Relaxed structures from a DFT study of gaseous BF3(NH3); name: amminetrifluoroboron

They can include metastable forms and fragments. An ion may have rearranged or come apart. Learned potentials proposed many of the starting structures.

The neutral form of BF3(NH3) (1 B, 3 F, 3 H and 1 N atoms, singlet), relaxed in ωB97X-D3(BJ):
8
pbc="F F F"
B -0.507 -0.116 0.668
F -0.339 -1.443 0.989
F -1.761 0.198 0.199
F -0.02 0.759 1.61
N 0.501 0.115 -0.661
H 0.454 1.082 -0.968
H 1.46 -0.106 -0.41
H 0.213 -0.489 -1.427

The cation of BF3(NH3) (1 B, 3 F, 3 H and 1 N atoms, charge +1, doublet), relaxed in ωB97X-D3(BJ):
8
pbc="F F F"
B -1.924 0.088 0.751
F -2.594 1.151 1.08
F -2.365 -1.132 0.873
F -0.672 0.256 0.245
N 1.889 -0.091 -0.737
H 2.216 -0.966 -1.157
H 0.922 -0.012 -0.367
H 2.529 0.706 -0.687
